Relaxed surfaces of Ba5Al18PtAu (P4/nmm)

Miller indices refer to the conventional cell with roughly a = 4.5 Å, c = 56.2 Å. A slab's termination, or an adsorbate's site, needn't be the most stable one. Unless it was free, the lattice is the bulk crystal's, which may come from another functional.

A (1 1 10) slab (144 Al, 8 Au, 40 Ba and 8 Pt atoms), relaxed in r2SCAN with the first 100 atoms held:
200
Lattice="6.3967 0 0 0 64.9776 0 0 0 25.6443" pbc="T T F"
Pt 3.198 3.704 10.684
Al 3.198 10.243 10.707
Au 3.198 16.72 10.695
Al 3.198 23.308 10.746
Al 3.198 55.801 10.749
Al 3.198 29.862 10.778
Al 3.198 36.486 10.85
Al 3.198 42.906 10.806
Al 3.198 62.347 10.776
Al 3.198 49.584 10.908
Ba 0 5 11.417
Al 1.599 8.156 11.364
Al 4.798 8.156 11.364
Ba 0 11.499 11.417
Al 1.599 14.753 11.42
Al 4.798 14.753 11.42
Ba 0 17.988 11.412
Al 1.599 21.208 11.396
Al 4.798 21.208 11.396
Ba 0 24.492 11.416
Al 1.599 27.766 11.43
Al 4.798 27.766 11.43
Ba 0 31.04 11.444
Ba 0 37.544 11.448
Al 1.599 40.779 11.44
Al 4.798 40.779 11.44
Ba 0 44.033 11.443
Ba 0 50.532 11.443
Al 1.599 53.655 11.373
Al 4.798 53.655 11.373
Ba 0 56.959 11.403
Al 1.599 60.255 11.43
Al 4.798 60.255 11.43
Al 1.599 1.877 11.488
Al 4.798 1.877 11.488
Al 1.599 34.324 11.464
Al 4.798 34.324 11.464
Al 1.599 47.376 11.496
Al 4.798 47.376 11.496
Ba 0 63.551 11.457
Al 3.198 5.947 11.952
Al 3.198 19.045 12.01
Al 3.198 12.625 12.054
Al 3.198 25.67 12.082
Al 3.198 32.224 12.114
Al 3.198 58.162 12.084
Al 3.198 64.708 12.111
Au 3.198 38.812 12.165
Al 3.198 45.289 12.153
Pt 3.198 51.827 12.176
Pt 0 2.13 13.468
Al 0 8.669 13.491
Au 0 15.146 13.48
Al 0 21.733 13.53
Al 0 54.227 13.533
Al 0 28.288 13.562
Al 0 34.912 13.634
Al 0 41.332 13.59
Al 0 60.773 13.56
Al 0 48.01 13.692
Al 1.599 6.581 14.148
Al 4.798 6.581 14.148
Ba 3.198 3.426 14.201
Ba 3.198 9.925 14.202
Al 1.599 13.178 14.204
Al 4.798 13.178 14.204
Ba 3.198 16.413 14.196
Al 1.599 19.633 14.18
Al 4.798 19.633 14.18
Ba 3.198 22.918 14.2
Al 1.599 26.192 14.214
Al 4.798 26.192 14.214
Ba 3.198 29.465 14.228
Al 1.599 32.75 14.248
Al 4.798 32.75 14.248
Ba 3.198 35.97 14.232
Al 1.599 39.205 14.224
Al 4.798 39.205 14.224
Ba 3.198 42.458 14.227
Ba 3.198 48.957 14.228
Al 1.599 52.081 14.157
Al 4.798 52.081 14.157
Ba 3.198 55.384 14.188
Al 1.599 58.68 14.214
Al 4.798 58.68 14.214
Ba 3.198 61.976 14.241
Al 1.599 0.302 14.272
Al 4.798 0.302 14.272
Al 1.599 45.802 14.28
Al 4.798 45.802 14.28
Al 0 4.373 14.736
Al 0 11.051 14.838
Al 0 17.471 14.794
Al 0 24.096 14.866
Al 0 30.65 14.898
Au 0 37.237 14.949
Al 0 43.714 14.937
Al 0 56.588 14.868
Al 0 63.134 14.895
Pt 0 50.253 14.96
Al 0 11.456 8.043
Al 0 57.171 8.028
Al 0 24.57 8.077
Al 0 31.097 8.098
Al 0 44.152 8.091
Al 0 63.531 8.079
Al 0 37.779 8.237
Ba 3.198 6.352 8.321
Au 0 18.204 8.34
Ba 3.198 19.418 8.339
Al 0 50.897 8.305
Ba 3.198 0.027 8.44
Pt 0 5.145 8.372
Ba 3.198 12.917 8.388
Ba 3.198 25.941 8.381
Ba 3.198 32.48 8.402
Ba 3.198 38.99 8.412
Ba 3.198 45.515 8.411
Ba 3.198 52.031 8.377
Ba 3.198 58.387 8.353
Al 1.768 9.58 8.63
Al 4.629 9.58 8.63
Al 1.771 22.669 8.635
Al 4.626 22.669 8.635
Al 1.756 29.179 8.681
Al 4.64 29.179 8.681
Al 1.786 61.658 8.667
Al 4.61 61.658 8.667
Al 1.534 16.134 8.814
Al 4.862 16.134 8.814
Al 1.754 35.739 8.755
Al 4.642 35.739 8.755
Al 1.664 42.19 8.775
Al 4.733 42.19 8.775
Al 1.763 48.797 8.793
Al 4.634 48.797 8.793
Al 1.462 55.133 8.815
Al 4.935 55.133 8.815
Al 1.492 3.261 8.962
Al 4.905 3.261 8.962
Al 0 7.61 9.064
Al 0 20.723 9.059
Al 0 27.195 9.102
Al 0 33.746 9.143
Al 0 59.716 9.093
Al 0 1.054 9.247
Al 0 14.001 9.164
Al 0 46.816 9.19
Au 0 40.242 9.349
Pt 0 53.197 9.415
Pt 3.198 0.761 16.229
Au 3.198 13.715 16.296
Al 3.198 52.904 16.397
Al 3.198 7.142 16.454
Al 3.198 20.211 16.502
Al 3.198 26.763 16.542
Al 3.198 39.956 16.481
Al 3.198 33.235 16.585
Al 3.198 46.347 16.58
Al 3.198 59.219 16.551
Al 1.707 50.696 16.682
Al 4.69 50.696 16.682
Al 1.664 37.823 16.831
Al 4.733 37.823 16.831
Al 1.736 63.802 16.83
Al 4.66 63.802 16.83
Al 1.435 5.161 16.851
Al 4.961 5.161 16.851
Al 1.535 11.768 16.869
Al 4.862 11.768 16.869
Al 1.444 18.218 16.89
Al 4.953 18.218 16.89
Al 1.442 24.779 16.963
Al 4.955 24.779 16.963
Al 1.427 31.288 17.01
Al 4.969 31.288 17.01
Al 1.431 44.378 17.015
Al 4.966 44.378 17.015
Al 1.412 57.277 16.977
Al 4.985 57.277 16.977
Ba 0 8.443 17.233
Ba 0 14.967 17.233
Ba 0 21.477 17.243
Ba 0 53.93 17.205
Ba 0 1.927 17.267
Al 3.198 3.06 17.339
Ba 0 28.017 17.263
Ba 0 34.539 17.305
Au 3.198 35.754 17.304
Ba 0 41.04 17.256
Ba 0 47.605 17.323
Pt 3.198 48.812 17.273
Ba 0 60.548 17.291
Al 3.198 16.179 17.407
Al 3.198 22.86 17.547
Al 3.198 9.805 17.554
Al 3.198 29.387 17.567
Al 3.198 42.502 17.601
Al 3.198 55.404 17.565
Al 3.198 61.764 17.616

A (100) slab (108 Al, 6 Au, 30 Ba and 6 Pt atoms), relaxed in r2SCAN:
150
Lattice="4.5232 0 0 0 56.5609 0 0 0 27.1079" pbc="T T F"
Ba 1.131 8.363 7.552
Ba 1.131 19.772 7.622
Al 1.131 4.135 7.709
Al 1.131 12.679 7.697
Al 1.131 15.454 7.69
Ba 1.131 31.208 7.748
Al 1.131 1.37 7.783
Al 1.131 24.109 7.798
Al 1.131 26.856 7.808
Ba 1.131 42.506 7.844
Ba 1.131 53.542 7.757
Al 3.392 11.253 7.927
Al 3.392 16.846 7.926
Al 1.131 35.623 7.905
Al 3.392 5.512 8.001
Al 3.392 22.691 7.995
Al 3.392 28.275 7.992
Al 1.131 47.039 8.01
Al 3.392 50.585 7.967
Al 3.392 56.512 7.983
Al 3.392 34.149 8.054
Au 1.131 38.249 8.105
Al 3.392 39.578 8.057
Al 3.392 45.497 8.123
Pt 1.131 49.56 8.167
Al 3.392 9.479 9.937
Al 1.131 5.679 10.013
Pt 3.392 6.952 9.984
Al 1.131 11.189 9.972
Ba 3.392 14.082 10.019
Al 1.131 16.92 10.006
Au 3.392 18.346 9.989
Al 3.392 20.954 10.005
Ba 3.392 2.797 10.088
Al 1.131 22.598 10.067
Ba 3.392 25.459 10.133
Al 1.131 28.288 10.121
Al 3.392 29.843 10.116
Al 3.392 54.941 10.119
Al 1.131 56.503 10.107
Al 3.392 32.534 10.156
Al 1.131 34.084 10.213
Al 3.392 41.19 10.249
Al 3.392 43.888 10.244
Al 3.392 52.283 10.2
Ba 3.392 36.888 10.266
Al 1.131 39.71 10.286
Al 1.131 45.416 10.301
Ba 3.392 48.161 10.334
Al 1.131 50.804 10.339
Al 3.392 5.743 12.243
Ba 1.131 8.401 12.247
Al 3.392 11.138 12.232
Al 1.131 4.188 12.319
Al 1.131 12.649 12.271
Al 1.131 15.414 12.282
Al 3.392 16.966 12.262
Ba 1.131 19.723 12.306
Al 3.392 22.533 12.33
Al 1.131 1.455 12.381
Al 1.131 24.045 12.371
Al 1.131 26.799 12.403
Al 3.392 28.311 12.416
Ba 1.131 31.164 12.441
Al 3.392 56.504 12.402
Al 3.392 34.022 12.478
Al 1.131 35.604 12.523
Au 1.131 38.301 12.531
Al 3.392 50.818 12.545
Ba 1.131 53.665 12.481
Al 3.392 39.667 12.551
Ba 1.131 42.486 12.557
Al 3.392 45.38 12.566
Al 1.131 47.018 12.591
Pt 1.131 49.605 12.592
Pt 3.392 6.956 14.516
Al 3.392 9.543 14.517
Al 1.131 11.181 14.542
Ba 3.392 2.896 14.627
Al 1.131 5.743 14.563
Ba 3.392 14.075 14.551
Al 1.131 16.894 14.557
Au 3.392 18.26 14.576
Al 3.392 20.957 14.585
Al 1.131 22.539 14.63
Al 1.131 0.057 14.706
Ba 3.392 25.397 14.667
Al 1.131 28.25 14.692
Al 3.392 29.762 14.705
Al 3.392 32.516 14.737
Al 3.392 55.106 14.727
Al 1.131 34.028 14.778
Ba 3.392 36.838 14.802
Al 1.131 39.595 14.846
Al 3.392 41.147 14.826
Al 3.392 43.911 14.837
Al 3.392 52.373 14.789
Al 1.131 45.423 14.876
Ba 3.392 48.16 14.861
Al 1.131 50.818 14.865
Al 3.392 5.757 16.769
Ba 1.131 8.4 16.774
Al 3.392 11.145 16.807
Al 3.392 16.851 16.822
Ba 1.131 19.673 16.842
Al 1.131 4.278 16.907
Al 1.131 12.673 16.864
Al 1.131 15.371 16.859
Al 3.392 22.477 16.895
Al 3.392 0.058 17.001
Al 1.131 1.62 16.988
Al 1.131 24.027 16.952
Al 1.131 26.718 16.992
Al 3.392 28.273 16.987
Ba 1.131 31.102 16.975
Al 3.392 33.963 17.041
Ba 1.131 53.764 17.02
Al 1.131 35.607 17.103
Au 1.131 38.215 17.119
Al 3.392 39.641 17.102
Ba 1.131 42.479 17.089
Al 3.392 45.372 17.136
Pt 1.131 49.609 17.124
Al 3.392 50.882 17.095
Al 1.131 47.081 17.171
Pt 3.392 7.001 18.941
Al 1.131 11.064 18.985
Au 3.392 18.312 19.003
Al 1.131 0.049 19.125
Al 1.131 5.976 19.141
Al 3.392 9.522 19.098
Al 1.131 16.983 19.051
Al 1.131 22.412 19.054
Al 1.131 28.286 19.116
Al 1.131 33.87 19.113
Al 1.131 51.049 19.107
Al 3.392 20.938 19.203
Al 1.131 39.715 19.182
Al 1.131 45.308 19.18
Ba 3.392 14.055 19.264
Al 3.392 29.705 19.3
Al 3.392 32.452 19.31
Al 3.392 55.191 19.325
Ba 3.392 3.019 19.351
Ba 3.392 25.353 19.36
Al 3.392 41.107 19.418
Al 3.392 43.882 19.411
Al 3.392 52.426 19.398
Ba 3.392 36.789 19.486
Ba 3.392 48.198 19.556

A (001) slab (72 Al, 4 Au, 20 Ba and 4 Pt atoms), relaxed in r2SCAN with the first 86 atoms held:
100
Lattice="6.3967 0 0 0 6.3967 0 0 0 72.3609" pbc="T T F"
Au 4.798 0 12.089
Au 1.599 3.198 12.089
Ba 1.599 0 13.546
Ba 4.798 3.198 13.546
Al 4.798 0 14.76
Al 1.599 3.198 14.76
Al 0 1.599 16.34
Al 3.198 1.599 16.34
Al 0 4.798 16.34
Al 3.198 4.798 16.34
Al 1.599 0 17.848
Al 4.798 3.198 17.848
Ba 4.798 0 19.209
Ba 1.599 3.198 19.209
Al 1.599 0 20.562
Al 4.798 3.198 20.562
Al 0 1.599 22.066
Al 3.198 1.599 22.066
Al 0 4.798 22.066
Al 3.198 4.798 22.066
Al 4.798 0 23.569
Al 1.599 3.198 23.569
Ba 1.599 0 24.922
Ba 4.798 3.198 24.922
Al 4.798 0 26.283
Al 1.599 3.198 26.283
Al 0 1.599 27.792
Al 3.198 1.599 27.792
Al 0 4.798 27.792
Al 3.198 4.798 27.792
Al 1.599 0 29.371
Al 4.798 3.198 29.371
Ba 4.798 0 30.586
Ba 1.599 3.198 30.586
Au 1.599 0 32.043
Au 4.798 3.198 32.043
Al 0 1.599 33.398
Al 3.198 1.599 33.398
Al 0 4.798 33.398
Al 3.198 4.798 33.398
Al 4.798 0 34.938
Al 1.599 3.198 34.938
Ba 1.599 0 36.232
Ba 4.798 3.198 36.232
Al 4.798 0 37.675
Al 1.599 3.198 37.675
Al 0 1.599 39.169
Al 3.198 1.599 39.169
Al 0 4.798 39.169
Al 3.198 4.798 39.169
Al 1.599 0 40.801
Al 4.798 3.198 40.801
Ba 4.798 0 41.889
Ba 1.599 3.198 41.889
Pt 1.599 0 43.378
Pt 4.798 3.198 43.378
Al 0 1.599 44.573
Al 3.198 1.599 44.573
Al 0 4.798 44.573
Al 3.198 4.798 44.573
Al 4.798 0 46.134
Al 1.599 3.198 46.134
Ba 1.599 0 47.464
Ba 4.798 3.198 47.464
Al 4.798 0 48.846
Al 1.599 3.198 48.846
Al 0 1.599 50.346
Al 3.198 1.599 50.346
Al 0 4.798 50.346
Al 3.198 4.798 50.346
Al 1.599 0 51.846
Al 4.798 3.198 51.846
Ba 4.798 0 53.229
Ba 1.599 3.198 53.229
Al 1.599 0 54.559
Al 4.798 3.198 54.559
Al 0 1.599 56.119
Al 3.198 1.599 56.119
Al 0 4.798 56.119
Al 3.198 4.798 56.119
Pt 4.798 0 57.315
Pt 1.599 3.198 57.315
Ba 1.599 0 58.803
Ba 4.798 3.198 58.803
Al 4.798 0 59.891
Al 1.599 3.198 59.891
Ba 4.798 0 8.01
Al 1.599 0 9.237
Al 4.798 3.198 9.237
Al 0.033 1.632 10.719
Al 3.166 1.632 10.719
Al 0.033 4.765 10.719
Al 3.166 4.765 10.719
Al 3.225 1.573 61.533
Al 6.37 1.573 61.533
Al 3.225 4.824 61.533
Al 6.37 4.824 61.533
Al 1.599 0 63.027
Al 4.798 3.198 63.027
Ba 1.599 3.198 64.319

A (101) slab (108 Al, 6 Au, 30 Ba and 6 Pt atoms), relaxed in r2SCAN:
150
Lattice="4.5232 0 0 0 56.7415 0 0 0 29.3222" pbc="T T F"
Al 3.392 16.746 8.141
Ba 3.392 42.319 8.113
Au 1.131 18.056 8.275
Al 1.131 20.673 8.267
Al 1.131 45.063 8.47
Al 3.392 46.589 8.488
Al 3.392 22.098 8.562
Ba 1.131 25.024 8.575
Al 1.131 50.123 8.67
Ba 3.392 53.065 8.661
Pt 3.392 49.091 8.805
Al 3.392 0.68 8.985
Al 3.392 3.441 9.094
Al 3.392 27.913 9.132
Al 1.131 29.348 9.101
Al 1.131 55.996 9.083
Ba 3.392 7.669 9.252
Al 1.131 32.075 9.406
Al 1.131 4.791 9.482
Al 3.392 11.922 9.736
Ba 1.131 36.353 9.72
Al 3.392 33.457 9.762
Al 1.131 10.513 9.86
Al 3.392 14.667 9.922
Al 1.131 16.19 10.151
Al 1.131 40.597 10.198
Al 3.392 39.225 10.317
Ba 3.392 19.144 10.487
Al 1.131 43.306 10.497
Al 1.131 21.926 10.729
Al 3.392 44.83 10.678
Al 3.392 23.46 10.836
Ba 1.131 47.551 10.877
Al 1.131 51.649 11.019
Al 3.392 26.126 11.074
Al 3.392 50.173 11.062
Al 1.131 54.295 11.119
Al 1.131 27.666 11.238
Al 3.392 55.845 11.206
Ba 1.131 1.939 11.385
Al 3.392 4.808 11.51
Pt 1.131 6.069 11.573
Ba 3.392 30.466 11.568
Al 1.131 8.584 11.713
Al 1.131 33.316 11.837
Al 3.392 10.286 11.895
Al 3.392 34.952 11.961
Ba 1.131 13.251 12.119
Au 3.392 37.546 12.232
Al 3.392 16.046 12.347
Al 1.131 38.947 12.388
Au 1.131 17.429 12.534
Ba 3.392 41.785 12.708
Al 1.131 20.146 12.839
Al 1.131 44.627 12.913
Al 3.392 21.721 12.975
Al 3.392 46.248 13.054
Ba 1.131 24.563 13.247
Pt 3.392 48.825 13.226
Al 1.131 50.035 13.263
Ba 3.392 52.863 13.393
Al 3.392 27.385 13.53
Al 1.131 55.682 13.509
Al 3.392 0.443 13.584
Al 3.392 3.16 13.713
Al 1.131 4.709 13.743
Al 1.131 28.883 13.673
Ba 3.392 7.35 13.935
Al 1.131 31.612 13.944
Al 1.131 10.087 14.098
Al 3.392 33.121 14.076
Al 3.392 11.592 14.26
Ba 1.131 35.936 14.389
Al 3.392 14.351 14.511
Al 3.392 38.703 14.628
Al 1.131 15.875 14.694
Al 1.131 40.227 14.811
Ba 3.392 18.642 14.933
Al 1.131 42.986 15.063
Al 1.131 21.457 15.247
Al 3.392 44.491 15.225
Al 3.392 22.966 15.379
Ba 1.131 47.228 15.387
Al 3.392 25.695 15.649
Al 3.392 49.869 15.579
Al 1.131 51.418 15.61
Al 1.131 54.136 15.738
Al 1.131 27.193 15.792
Al 3.392 55.638 15.813
Ba 1.131 1.715 15.929
Al 3.392 4.543 16.059
Pt 1.131 5.753 16.096
Ba 3.392 30.015 16.075
Al 1.131 8.33 16.268
Al 1.131 32.857 16.347
Al 3.392 9.952 16.409
Al 3.392 34.433 16.483
Ba 1.131 12.793 16.614
Au 3.392 37.149 16.788
Al 3.392 15.632 16.935
Al 1.131 38.532 16.976
Au 1.131 17.032 17.09
Ba 3.392 41.327 17.203
Al 1.131 19.626 17.361
Al 1.131 44.292 17.427
Al 3.392 21.262 17.485
Al 3.392 45.994 17.609
Pt 3.392 48.509 17.749
Ba 1.131 24.112 17.754
Al 1.131 49.77 17.813
Ba 3.392 52.639 17.937
Al 3.392 26.912 18.084
Al 1.131 55.474 18.116
Al 3.392 0.284 18.203
Al 1.131 28.453 18.248
Al 3.392 2.929 18.303
Al 1.131 4.405 18.261
Ba 3.392 7.027 18.446
Al 1.131 31.118 18.486
Al 1.131 9.748 18.644
Al 3.392 32.652 18.593
Al 3.392 11.273 18.825
Ba 1.131 35.434 18.835
Al 1.131 15.353 19.005
Al 3.392 13.981 19.124
Al 3.392 38.388 19.171
Al 1.131 39.911 19.4
Al 3.392 44.065 19.462
Ba 3.392 18.225 19.603
Al 1.131 21.122 19.56
Al 1.131 42.656 19.586
Al 3.392 49.787 19.841
Al 3.392 22.504 19.916
Ba 1.131 46.909 20.071
Al 3.392 25.23 20.222
Al 1.131 26.665 20.191
Al 1.131 51.137 20.228
Al 3.392 55.324 20.239
Al 1.131 53.898 20.338
Pt 1.131 5.487 20.517
Ba 1.131 1.513 20.661
Al 3.392 4.455 20.652
Ba 3.392 29.554 20.747
Al 1.131 7.989 20.835
Al 1.131 32.48 20.76
Al 3.392 9.515 20.852
Au 3.392 36.522 21.047
Al 3.392 33.906 21.055
Ba 1.131 12.259 21.209
Al 1.131 37.833 21.182
